Relaxed crystal structures

Ti3SiN (Cmcm), relaxed in LDA:
{"group": "Cmcm", "cell": {"a": 3.078, "b": 10.182, "c": 7.948}, "sites": [["Ti", "4c", 0, 0.0497, 0.25], ["Ti", "8f", 0, 0.3706, 0.0467], ["Si", "4c", 0, 0.7472, 0.25], ["N", "4a", 0, 0, 0]]}
